Relaxed structures from a DFT study of an interstitial O2 molecule in amorphous InGaZnO4 of low density (4.75 g/cm³)

They can include metastable forms and reference structures, such as a clean host or a free molecule. Learned potentials proposed many of the starting structures, and made any amorphous part.

A periodic cell (Ga24In24O98Zn24, net moment 2 μB), relaxed in r2SCAN:
170
Lattice="13.6523 0 0 0 13.6523 0 0 0 13.6523" pbc="T T T"
Zn 7.859 5.105 0.172
In 10.99 9.605 0.185
O 6.136 0.554 0.278
In 12.769 12.82 0.316
O 9.739 5.071 0.609
O 1.725 6.534 0.62
O 11.484 7.695 0.642
O 12.653 10.748 0.629
In 2.051 1.863 0.792
O 8.833 9.596 0.817
O 7.531 6.982 1.07
Zn 9.433 13.495 1.117
O 6.685 3.939 1.152
Ga 0.594 5.188 1.198
In 5.358 7.733 1.181
Ga 7.46 10.792 1.301
O 4.119 2.075 1.473
O 1.774 3.796 1.483
O 3.531 8.774 1.489
O 11.303 13.639 1.571
Zn 4.968 0.198 1.762
Ga 2.041 7.768 1.939
O 0.45 8.617 2.053
O 3.713 12.476 2.097
O 8.346 12.093 2.164
O 6.116 9.933 2.263
Ga 13.595 10.413 2.286
Ga 9.854 4.944 2.413
O 13.588 12.371 2.443
O 8.97 1.029 2.634
In 12.291 7.63 2.635
In 4.017 10.478 2.563
O 13.391 5.803 2.708
Zn 8.381 7.178 2.746
O 1.664 1.33 2.843
Zn 10.722 1.707 2.803
Ga 6.49 4.342 2.899
O 1.81 10.719 3.021
In 1.887 12.94 3.011
In 3.318 3.28 3.108
O 10.743 3.578 3.116
O 10.384 6.639 3.055
O 5.568 7.449 3.244
O 6.177 0.318 3.29
O 8.101 5.222 3.335
O 12.126 9.774 3.307
O 4.746 4.85 3.354
Zn 12.042 13.058 3.381
Ga 7.912 13.399 3.385
O 2.446 6.732 3.46
Zn 6.696 9.009 3.857
O 12.2 1.298 4.032
Ga 4.194 6.536 4.059
In 0.393 2.315 4.248
O 6.849 3.165 4.307
O 1.887 3.792 4.444
O 8.393 8.112 4.366
Ga 5.888 1.62 4.494
In 0.833 5.612 4.509
O 4.088 1.998 4.668
O 3.811 10.066 4.697
Zn 11.198 3.849 4.944
Ga 2.084 10.681 4.879
In 10.232 7.086 5.141
O 12.29 7.474 5.063
Zn 12.519 9.587 5.14
O 2.103 12.555 5.095
O 8.146 12.874 5.122
O 13.102 4.074 5.177
O 11.415 12.561 5.186
In 7.906 4.612 5.516
O 6.368 9.477 5.69
O 9.939 5.081 5.809
O 4.072 7.224 5.766
O 0.777 9.876 5.761
Ga 9.724 12.268 5.838
Ga 4.618 9.02 6.026
O 0.315 1.148 6.071
O 5.903 0.977 6.231
Zn 7.531 7.871 6.227
In 11.862 0.722 6.273
O 0.978 6.31 6.437
Ga 4.198 1.797 6.527
O 11.336 2.691 6.572
O 6.906 6.071 6.605
Ga 1.561 13.508 6.581
O 9.44 10.774 6.806
Zn 13.249 3.335 6.922
O 9.427 7.871 6.851
O 9.71 0.14 7.04
In 7.557 0.155 7.104
In 13.028 7.451 7.147
O 12.159 9.466 7.051
O 8.184 3.342 7.15
Zn 7.571 10.271 7.184
O 2.83 0.97 7.379
O 4.958 3.225 7.377
In 2.585 7.333 7.434
Zn 10.024 3.657 7.646
O 3.855 9.055 7.691
In 0.45 10.299 7.828
O 0.917 12.347 7.827
O 6.937 11.99 7.86
Ga 6.657 3.048 8.12
O 6.936 8.656 8.168
O 0.926 8.35 8.287
In 10.873 10.546 8.36
O 0.446 3.111 8.538
O 11.59 6.603 8.471
Ga 9.939 7.464 8.506
O 12.169 0.657 8.559
Zn 4.182 4.404 8.704
O 2.86 5.729 8.68
In 6.77 6.521 8.658
O 7.191 1.433 8.835
Zn 10.266 0.151 8.874
Zn 1.896 1.75 8.942
O 11.113 3.786 9.211
Zn 1.356 4.728 9.239
Zn 5.171 9.026 9.177
O 6.205 4.466 9.297
O 12.735 10.957 9.299
O 8.764 6.346 9.408
O 10.126 8.979 9.523
Zn 12.455 2.4 9.593
O 9.972 11.983 9.6
In 13.322 12.864 9.617
O 2.991 3.16 9.717
In 6.685 11.753 9.833
Ga 11.718 5.375 9.884
O 5.418 7.241 10.042
O 1.139 0.481 10.239
O 13.481 5.305 10.377
O 5.1 10.529 10.389
O 9.928 0.93 10.58
In 7.971 1.364 10.8
Ga 9.358 9.67 11.028
O 7.767 10.473 11.052
O 6.73 13.354 11.133
Zn 6.391 4.207 11.199
Ga 9.035 6.334 11.228
O 2.506 7.946 11.292
O 13.305 2.621 11.424
O 10.769 5.802 11.443
Ga 3.124 3.24 11.518
O 1.638 8.734 11.574
In 10.398 12.686 11.551
O 12.459 13.111 11.819
Ga 0.684 1.14 11.887
Ga 0.129 4.349 11.929
Zn 5.663 6.957 11.855
O 1.974 4.616 12.03
O 7.464 5.723 11.988
O 9.111 8.037 12.032
Zn 6.007 10.162 12.024
O 7.297 2.759 12.09
O 10.513 10.602 12.119
O 4.741 3.718 12.185
O 2.427 1.809 12.392
Ga 7.049 13.005 12.911
O 6.266 8.555 13.016
O 8.9 13.236 12.976
Zn 3.026 5.755 13.134
Zn 11.293 5.952 13.388
O 4.742 6.359 13.407
O 13.003 4.922 13.489
Ga 8.036 8.256 13.492
O 6.463 11.388 13.519
O 0.613 0.542 13.647
In 5.738 2.539 13.607

A periodic cell (Ga24In24O98Zn24, net moment 2 μB), relaxed in HSE06:
170
Lattice="13.6523 0 0 0 13.6523 0 0 0 13.6523" pbc="T T T"
Zn 7.866 5.1 0.177
In 10.993 9.601 0.166
O 6.111 0.549 0.266
In 12.775 12.816 0.31
O 9.745 5.067 0.618
O 1.713 6.523 0.629
O 11.483 7.704 0.638
O 12.635 10.753 0.629
In 2.043 1.854 0.807
O 8.834 9.592 0.818
O 7.527 6.981 1.061
Zn 9.444 13.48 1.128
O 6.686 3.924 1.152
Ga 0.588 5.178 1.209
In 5.347 7.733 1.163
Ga 7.462 10.789 1.303
O 4.107 2.074 1.479
O 1.752 3.776 1.493
O 3.53 8.773 1.495
O 11.32 13.638 1.559
Zn 4.966 0.196 1.776
Ga 2.038 7.765 1.936
O 0.449 8.614 2.037
O 3.714 12.461 2.11
O 8.342 12.089 2.168
O 6.113 9.947 2.268
Ga 13.59 10.403 2.275
Ga 9.867 4.939 2.418
O 13.595 12.353 2.44
In 12.292 7.633 2.627
In 4.015 10.47 2.567
O 8.997 1.006 2.655
O 13.4 5.816 2.718
Zn 8.389 7.157 2.738
O 1.655 1.297 2.84
Zn 10.745 1.712 2.779
Ga 6.502 4.332 2.898
O 1.81 10.707 3.023
In 1.887 12.917 3.006
In 3.336 3.277 3.105
O 10.763 3.578 3.109
O 10.394 6.636 3.051
O 5.559 7.448 3.214
O 6.199 0.336 3.287
O 4.757 4.841 3.348
O 8.112 5.206 3.327
O 12.139 9.754 3.305
O 2.451 6.715 3.443
Zn 12.055 13.061 3.377
Ga 7.923 13.389 3.395
Zn 6.691 9.004 3.855
O 12.217 1.295 4.028
Ga 4.197 6.532 4.039
In 0.41 2.29 4.245
O 6.855 3.174 4.318
O 1.894 3.77 4.419
O 8.385 8.093 4.358
Ga 5.903 1.625 4.498
In 0.852 5.584 4.499
O 4.108 2.006 4.67
O 3.809 10.066 4.695
Zn 11.226 3.848 4.939
Ga 2.087 10.681 4.876
In 10.219 7.081 5.133
O 12.258 7.485 5.083
Zn 12.536 9.572 5.144
O 2.103 12.552 5.087
O 8.149 12.859 5.13
O 13.133 4.045 5.174
O 11.402 12.581 5.195
In 7.916 4.608 5.522
O 4.067 7.22 5.742
O 6.362 9.462 5.69
O 9.941 5.075 5.774
O 0.781 9.896 5.768
Ga 9.722 12.271 5.862
Ga 4.614 9.01 6.018
O 0.318 1.129 6.067
O 5.913 0.964 6.225
Zn 7.525 7.859 6.226
In 11.867 0.716 6.265
O 0.968 6.339 6.395
Ga 4.21 1.779 6.523
O 11.349 2.675 6.567
O 6.912 6.053 6.61
Ga 1.569 13.492 6.581
O 9.424 7.85 6.846
O 9.45 10.785 6.84
Zn 13.267 3.293 6.918
In 7.546 0.133 7.111
O 9.688 0.141 7.053
In 13.023 7.454 7.142
O 12.172 9.469 7.066
O 8.188 3.357 7.162
Zn 7.571 10.269 7.2
O 2.838 0.957 7.371
O 4.963 3.199 7.382
In 2.578 7.316 7.413
Zn 10.035 3.629 7.647
O 3.844 9.027 7.676
In 0.462 10.288 7.833
O 0.939 12.332 7.831
O 6.925 11.986 7.883
Ga 6.662 3.046 8.119
O 6.924 8.641 8.159
O 0.929 8.339 8.264
In 10.899 10.534 8.378
O 0.464 3.093 8.54
O 11.594 6.611 8.476
Ga 9.94 7.468 8.502
O 12.184 0.642 8.559
O 2.849 5.705 8.634
Zn 4.18 4.385 8.701
In 6.776 6.517 8.654
O 7.191 1.429 8.825
Zn 10.285 0.133 8.879
Zn 1.919 1.733 8.953
O 11.129 3.788 9.21
Zn 5.151 9.004 9.173
O 6.207 4.46 9.293
Zn 1.36 4.714 9.255
O 12.767 10.953 9.3
O 8.759 6.359 9.406
O 10.117 8.981 9.521
Zn 12.474 2.401 9.599
O 10.035 11.974 9.614
In 13.335 12.854 9.614
O 3.002 3.149 9.737
In 6.611 11.759 9.839
Ga 11.717 5.379 9.885
O 5.42 7.22 10.031
O 1.141 0.463 10.253
O 13.475 5.286 10.385
O 5.069 10.512 10.396
O 9.899 0.909 10.58
In 7.956 1.347 10.785
Ga 9.333 9.677 11.016
O 7.742 10.475 11.002
O 6.72 13.346 11.135
Zn 6.398 4.187 11.197
Ga 9.028 6.342 11.222
O 13.321 2.609 11.438
O 10.759 5.811 11.434
O 2.33 8.485 11.416
Ga 3.132 3.234 11.535
O 1.512 9.328 11.61
In 10.394 12.685 11.56
O 12.441 13.092 11.836
Ga 0.703 1.133 11.896
Ga 0.132 4.339 11.937
Zn 5.685 6.964 11.851
O 1.977 4.613 12.019
O 7.469 5.71 11.985
O 9.082 8.043 12.02
Zn 6.008 10.167 12.028
O 7.292 2.729 12.078
O 10.475 10.596 12.125
O 4.75 3.697 12.195
O 2.427 1.815 12.413
Ga 7.05 13.01 12.914
O 6.269 8.558 13.02
O 8.898 13.228 12.982
Zn 3.003 5.777 13.121
Zn 11.294 5.948 13.383
O 4.716 6.389 13.385
O 13.008 4.915 13.493
Ga 8.036 8.259 13.497
O 6.483 11.388 13.515
O 0.629 0.52 13.646
In 5.746 2.529 13.608

A periodic cell (Ga24In24O98Zn24, charge -1, net moment 1 μB), relaxed in r2SCAN:
170
Lattice="13.6523 0 0 0 13.6523 0 0 0 13.6523" pbc="T T T"
O 0.065 1.078 0.069
Zn 7.839 5.031 0.154
In 10.998 9.599 0.207
O 6.148 0.476 0.276
In 12.93 12.825 0.376
O 2.338 12.963 0.547
O 9.724 5.019 0.58
O 1.77 6.451 0.611
O 11.455 7.665 0.63
O 12.629 10.744 0.664
In 1.931 1.733 0.768
O 8.844 9.547 0.805
O 6.656 3.876 1.137
O 7.544 6.926 1.053
Zn 9.485 13.376 1.139
Ga 0.612 5.119 1.178
In 5.375 7.645 1.177
Ga 7.466 10.727 1.318
O 4.079 1.953 1.434
O 1.807 3.734 1.429
O 3.561 8.69 1.491
O 11.338 13.525 1.613
Zn 4.991 0.111 1.764
Ga 2.047 7.708 1.913
O 0.458 8.567 1.995
O 6.156 9.792 2.245
O 8.334 12.031 2.191
Ga 13.623 10.371 2.273
Ga 9.853 4.864 2.381
O 13.634 12.319 2.519
O 3.979 12.383 2.531
O 9.029 0.967 2.619
In 12.305 7.579 2.598
In 4.062 10.355 2.612
Zn 10.808 1.618 2.711
O 13.403 5.756 2.68
Zn 8.424 7.108 2.716
O 1.69 1.289 2.876
Ga 6.466 4.297 2.883
O 10.405 6.554 3.036
O 1.85 10.643 2.989
In 1.985 12.881 2.951
In 3.277 3.17 3.056
O 10.751 3.493 3.058
O 5.568 7.34 3.248
O 6.249 0.389 3.25
O 4.704 4.767 3.311
O 8.101 5.158 3.301
O 12.148 9.703 3.293
Zn 12.07 12.981 3.421
Ga 7.937 13.385 3.382
O 2.428 6.701 3.464
Zn 6.708 8.886 3.855
Ga 4.171 6.444 4.048
O 12.206 1.242 4.053
In 0.406 2.245 4.262
O 6.82 3.158 4.322
O 1.884 3.749 4.424
O 8.415 8.021 4.354
Ga 5.876 1.6 4.503
In 0.826 5.561 4.491
O 4.077 1.961 4.674
O 3.788 9.947 4.725
Zn 11.177 3.743 4.889
Ga 2.082 10.637 4.853
O 13.077 4.032 5.127
In 10.251 7.007 5.124
O 12.301 7.412 5.056
Zn 12.52 9.531 5.127
O 2.096 12.499 5.082
O 8.135 12.832 5.12
O 11.411 12.505 5.223
In 7.886 4.579 5.501
O 6.37 9.393 5.68
O 0.769 9.837 5.739
O 9.932 5.004 5.778
O 4.071 7.12 5.767
Ga 9.708 12.235 5.849
Ga 4.622 8.916 6.028
O 0.321 1.094 6.086
O 5.89 0.942 6.236
Zn 7.558 7.823 6.236
In 11.866 0.682 6.275
O 0.965 6.233 6.439
Ga 4.179 1.76 6.528
O 11.325 2.652 6.551
O 6.904 6.033 6.609
Ga 1.571 13.449 6.565
O 9.446 7.813 6.831
O 9.422 10.735 6.813
Zn 13.227 3.36 6.884
O 12.152 9.421 7.038
In 7.538 0.114 7.105
O 9.678 0.102 7.051
O 8.157 3.313 7.143
In 13.026 7.404 7.137
Zn 7.552 10.227 7.177
O 2.819 0.926 7.382
O 4.941 3.183 7.387
In 2.579 7.261 7.426
Zn 10.008 3.657 7.591
O 3.872 8.963 7.696
In 0.448 10.256 7.804
O 0.95 12.295 7.833
O 6.923 11.944 7.863
Ga 6.642 3.008 8.123
O 6.948 8.609 8.172
O 0.929 8.307 8.258
In 10.872 10.512 8.35
O 12.141 0.606 8.519
O 0.425 3.124 8.488
O 11.579 6.573 8.454
Ga 9.93 7.431 8.5
Zn 4.16 4.34 8.735
O 2.859 5.687 8.701
In 6.754 6.468 8.661
O 7.18 1.395 8.842
Zn 10.249 0.106 8.88
Zn 1.842 1.728 8.917
O 11.084 3.78 9.159
Zn 1.338 4.706 9.247
Zn 5.178 8.982 9.179
O 6.186 4.418 9.313
O 12.734 10.922 9.274
O 8.753 6.309 9.395
Zn 12.419 2.376 9.499
O 10.124 8.945 9.513
O 9.987 11.941 9.621
In 13.331 12.827 9.592
O 2.963 3.098 9.718
In 6.717 11.698 9.842
Ga 11.711 5.342 9.865
O 5.41 7.198 10.043
O 0.998 0.564 10.228
O 13.474 5.347 10.357
O 5.12 10.484 10.388
O 9.924 0.89 10.591
In 7.966 1.328 10.807
Ga 9.381 9.632 11.033
O 7.779 10.413 11.065
O 6.766 13.294 11.144
Zn 6.31 4.14 11.223
Ga 9.019 6.278 11.216
O 13.156 2.702 11.314
O 10.755 5.754 11.426
Ga 3.025 3.095 11.529
In 10.458 12.662 11.569
O 12.53 13.139 11.787
Ga 0.38 1.167 11.888
Ga 0.088 4.356 11.901
Zn 5.665 6.899 11.853
O 1.942 4.543 12.011
O 7.447 5.655 11.969
O 9.104 7.985 12.014
Zn 6.009 10.112 12.033
O 7.246 2.702 12.096
O 10.547 10.564 12.109
O 4.653 3.601 12.193
O 2.242 1.694 12.362
Ga 7.086 12.94 12.923
O 6.266 8.49 13.005
O 8.939 13.153 12.993
Zn 3.061 5.575 13.168
Zn 11.279 5.923 13.374
O 4.76 6.264 13.4
O 12.998 4.925 13.477
Ga 8.041 8.21 13.48
O 6.483 11.324 13.528
O 1.449 12.26 13.509
In 5.685 2.453 13.623

A periodic cell (Ga24In24O98Zn24, charge -1, net moment 1 μB), relaxed in HSE06:
170
Lattice="13.6523 0 0 0 13.6523 0 0 0 13.6523" pbc="T T T"
O 0.094 1.049 0.06
Zn 7.846 5.033 0.16
In 10.995 9.594 0.184
O 6.126 0.481 0.27
In 12.923 12.816 0.352
O 2.321 12.916 0.512
O 9.729 5.021 0.592
O 1.749 6.457 0.621
O 11.454 7.676 0.627
O 12.6 10.747 0.667
In 1.931 1.737 0.783
O 8.843 9.547 0.809
O 7.536 6.932 1.047
O 6.658 3.869 1.139
Ga 0.605 5.12 1.192
In 5.364 7.66 1.165
Zn 9.49 13.37 1.15
Ga 7.466 10.728 1.321
O 4.073 1.97 1.44
O 1.774 3.721 1.456
O 3.557 8.699 1.502
O 11.35 13.532 1.593
Zn 4.99 0.121 1.783
Ga 2.041 7.717 1.916
O 0.453 8.573 1.982
O 8.329 12.03 2.194
O 6.149 9.812 2.252
Ga 13.611 10.369 2.263
Ga 9.864 4.866 2.39
O 13.635 12.307 2.505
O 3.965 12.379 2.522
O 9.051 0.943 2.649
In 12.303 7.59 2.592
In 4.057 10.36 2.62
Zn 10.822 1.628 2.698
O 13.409 5.778 2.693
Zn 8.426 7.095 2.712
O 1.69 1.262 2.87
Ga 6.475 4.294 2.883
In 1.979 12.862 2.943
O 10.412 6.558 3.037
O 1.845 10.638 2.998
In 3.291 3.176 3.057
O 10.763 3.498 3.057
O 5.559 7.347 3.221
O 6.265 0.399 3.257
O 4.715 4.766 3.311
O 8.109 5.15 3.296
O 12.16 9.688 3.298
O 2.433 6.689 3.448
Zn 12.079 12.993 3.408
Ga 7.944 13.372 3.398
Zn 6.702 8.891 3.856
O 12.226 1.245 4.043
Ga 4.174 6.449 4.032
In 0.423 2.226 4.253
O 6.827 3.169 4.331
O 8.404 8.011 4.348
O 1.891 3.731 4.409
Ga 5.891 1.608 4.508
In 0.843 5.539 4.484
O 4.096 1.973 4.675
O 3.787 9.959 4.727
Zn 11.206 3.751 4.888
Ga 2.082 10.646 4.856
O 13.108 4.008 5.126
In 10.236 7.008 5.12
O 12.267 7.43 5.084
Zn 12.537 9.526 5.137
O 2.088 12.504 5.077
O 8.135 12.815 5.133
O 11.396 12.535 5.226
In 7.896 4.576 5.509
O 4.064 7.128 5.745
O 6.363 9.386 5.683
O 9.933 5.002 5.752
O 0.775 9.86 5.756
Ga 9.708 12.243 5.875
Ga 4.615 8.918 6.024
O 0.324 1.087 6.081
O 5.899 0.937 6.232
Zn 7.546 7.815 6.234
In 11.877 0.68 6.269
O 0.955 6.269 6.399
Ga 4.188 1.747 6.524
O 11.339 2.639 6.546
O 6.91 6.018 6.614
Ga 1.573 13.44 6.571
O 9.437 7.798 6.827
Zn 13.248 3.314 6.879
O 9.434 10.752 6.851
In 7.523 0.093 7.115
O 9.652 0.108 7.065
In 13.021 7.417 7.136
O 12.165 9.434 7.057
O 8.161 3.327 7.155
Zn 7.555 10.228 7.199
O 2.825 0.919 7.378
O 4.945 3.164 7.388
In 2.57 7.255 7.407
Zn 10.02 3.635 7.589
O 3.858 8.945 7.684
In 0.462 10.254 7.819
O 0.958 12.292 7.843
O 6.904 11.943 7.886
Ga 6.644 3.008 8.12
O 0.931 8.303 8.242
O 6.932 8.599 8.165
In 10.899 10.506 8.374
O 12.155 0.599 8.521
O 0.444 3.109 8.493
O 11.582 6.593 8.461
Ga 9.928 7.442 8.496
Zn 4.159 4.329 8.727
O 2.849 5.669 8.653
In 6.76 6.469 8.657
O 7.171 1.393 8.835
Zn 10.265 0.1 8.883
Zn 1.865 1.714 8.937
O 11.103 3.791 9.154
Zn 5.153 8.961 9.18
O 6.189 4.415 9.306
Zn 1.339 4.7 9.256
O 12.767 10.919 9.285
O 8.748 6.327 9.395
Zn 12.435 2.385 9.506
O 10.108 8.954 9.511
O 10.053 11.941 9.631
In 13.329 12.822 9.609
O 2.975 3.095 9.736
In 6.622 11.713 9.848
Ga 11.71 5.356 9.865
O 5.412 7.177 10.034
O 1.008 0.542 10.249
O 13.469 5.342 10.362
O 5.077 10.467 10.4
O 9.889 0.876 10.588
In 7.946 1.316 10.792
Ga 9.345 9.649 11.019
O 7.746 10.43 11.012
O 6.746 13.294 11.148
Zn 6.33 4.125 11.215
Ga 9.013 6.294 11.211
O 13.182 2.702 11.324
O 10.746 5.769 11.419
Ga 3.045 3.114 11.544
In 10.443 12.666 11.576
Zn 5.687 6.915 11.85
O 12.498 13.115 11.798
Ga 0.425 1.182 11.895
Ga 0.093 4.361 11.907
O 1.948 4.56 11.997
O 7.454 5.65 11.968
O 9.072 7.999 12.002
Zn 6.005 10.124 12.04
O 7.248 2.68 12.087
O 10.499 10.563 12.115
O 4.676 3.591 12.197
O 2.257 1.724 12.384
Ga 7.083 12.953 12.928
O 6.269 8.502 13.011
O 8.932 13.156 13.001
Zn 3.028 5.652 13.132
Zn 11.28 5.923 13.373
O 4.733 6.309 13.382
O 13.004 4.925 13.48
Ga 8.039 8.217 13.487
O 6.499 11.332 13.526
O 1.44 12.233 13.488
In 5.694 2.453 13.624

A periodic cell (Ga24In24O98Zn24, charge -2), relaxed in r2SCAN:
170
Lattice="13.6523 0 0 0 13.6523 0 0 0 13.6523" pbc="T T T"
O 13.606 1.197 0.051
Zn 7.836 5.026 0.149
In 11 9.615 0.212
O 6.124 0.456 0.265
In 13.041 12.85 0.407
O 9.723 5.011 0.569
O 1.793 6.43 0.619
O 11.44 7.664 0.602
O 12.588 10.774 0.7
In 1.897 1.664 0.753
O 8.85 9.547 0.794
O 2.28 13.188 0.8
O 7.556 6.927 1.043
O 6.658 3.877 1.135
Ga 0.625 5.097 1.173
In 5.387 7.636 1.179
Zn 9.541 13.331 1.156
Ga 7.469 10.718 1.323
O 4.103 1.955 1.45
O 1.818 3.71 1.386
O 3.577 8.677 1.484
O 11.388 13.532 1.621
Zn 4.95 0.081 1.753
Ga 2.049 7.715 1.9
O 0.459 8.574 1.935
O 6.173 9.749 2.231
O 8.334 12.021 2.201
Ga 13.636 10.381 2.262
Ga 9.85 4.854 2.37
O 9.073 0.944 2.617
In 12.317 7.575 2.552
In 4.067 10.343 2.608
O 13.63 12.282 2.633
Zn 10.855 1.611 2.669
O 13.407 5.755 2.664
Zn 8.44 7.106 2.705
O 4.091 12.356 2.69
O 1.704 1.323 2.94
Ga 6.446 4.306 2.877
In 2.023 12.873 2.914
In 3.239 3.144 3.038
O 10.75 3.482 3.04
O 10.417 6.545 3.021
O 1.874 10.613 2.98
O 6.276 0.459 3.2
O 4.679 4.761 3.292
O 8.099 5.158 3.286
O 5.57 7.313 3.253
O 12.162 9.652 3.286
Ga 7.936 13.402 3.368
O 2.413 6.734 3.473
Zn 12.078 12.991 3.452
Zn 6.709 8.859 3.852
Ga 4.153 6.429 4.043
O 12.201 1.261 4.081
In 0.419 2.25 4.292
O 6.803 3.18 4.328
O 8.429 8.01 4.348
O 1.883 3.79 4.425
Ga 5.863 1.613 4.486
In 0.808 5.583 4.493
O 4.071 1.98 4.679
O 3.786 9.915 4.729
Ga 2.089 10.64 4.839
Zn 11.173 3.711 4.873
O 13.065 4.046 5.127
In 10.273 6.991 5.111
O 12.326 7.375 5.072
Zn 12.542 9.499 5.115
O 2.108 12.494 5.082
O 8.117 12.841 5.112
O 11.396 12.516 5.248
In 7.884 4.582 5.494
O 6.373 9.374 5.675
O 0.778 9.832 5.733
O 9.931 4.992 5.759
O 4.072 7.096 5.77
Ga 9.688 12.253 5.851
Ga 4.622 8.894 6.022
O 0.325 1.095 6.112
O 5.882 0.948 6.221
Zn 7.579 7.821 6.234
In 11.873 0.688 6.286
Ga 4.176 1.768 6.524
O 0.968 6.224 6.456
O 11.32 2.656 6.553
O 6.911 6.037 6.611
Ga 1.579 13.441 6.559
O 9.465 7.801 6.818
O 9.407 10.741 6.803
Zn 13.214 3.398 6.887
O 12.148 9.414 7.026
In 7.515 0.116 7.103
O 9.645 0.109 7.062
O 8.151 3.322 7.146
In 13.03 7.401 7.151
Zn 7.538 10.23 7.164
O 2.824 0.927 7.381
O 4.941 3.193 7.382
In 2.579 7.261 7.429
Zn 10.002 3.656 7.586
O 3.888 8.947 7.697
In 0.441 10.265 7.789
O 0.958 12.295 7.84
O 6.908 11.942 7.86
Ga 6.637 3.016 8.124
O 6.963 8.61 8.171
O 0.932 8.32 8.258
In 10.862 10.516 8.334
O 12.12 0.599 8.513
O 0.425 3.151 8.479
O 11.58 6.564 8.454
Ga 9.934 7.425 8.493
Zn 4.156 4.346 8.731
O 2.866 5.701 8.717
In 6.754 6.47 8.66
O 7.158 1.399 8.843
Zn 10.234 0.098 8.886
Zn 1.837 1.739 8.903
O 11.082 3.775 9.15
Zn 5.19 8.987 9.179
O 12.718 10.929 9.249
O 6.184 4.421 9.32
Zn 1.342 4.72 9.262
O 8.754 6.306 9.387
Zn 12.427 2.368 9.483
O 10.131 8.941 9.499
O 9.96 11.931 9.623
In 13.325 12.829 9.603
O 2.971 3.1 9.705
In 6.76 11.684 9.844
Ga 11.713 5.329 9.864
O 5.417 7.204 10.044
O 0.968 0.602 10.2
O 13.472 5.368 10.358
O 5.14 10.489 10.381
O 9.903 0.884 10.593
In 7.95 1.332 10.805
Ga 9.398 9.624 11.027
O 7.786 10.382 11.069
Zn 6.286 4.133 11.233
Ga 9.016 6.269 11.21
O 6.793 13.274 11.151
O 13.14 2.723 11.285
O 10.749 5.739 11.42
Ga 3.008 3.093 11.52
In 10.472 12.662 11.574
O 12.53 13.155 11.73
Ga 0.349 1.172 11.886
Ga 0.091 4.355 11.895
Zn 5.663 6.894 11.853
O 1.944 4.569 11.973
O 7.446 5.645 11.962
O 9.107 7.975 12.002
Zn 6.007 10.113 12.035
O 7.224 2.694 12.102
O 10.564 10.556 12.093
O 4.635 3.598 12.203
O 2.199 1.714 12.332
Ga 7.101 12.936 12.938
O 6.268 8.484 12.997
O 8.958 13.122 13.017
Zn 3.076 5.537 13.181
Zn 11.28 5.915 13.364
O 4.773 6.252 13.402
O 13.004 4.936 13.47
Ga 8.046 8.213 13.468
O 6.493 11.315 13.529
In 5.663 2.442 13.645
O 1.402 12.325 13.642
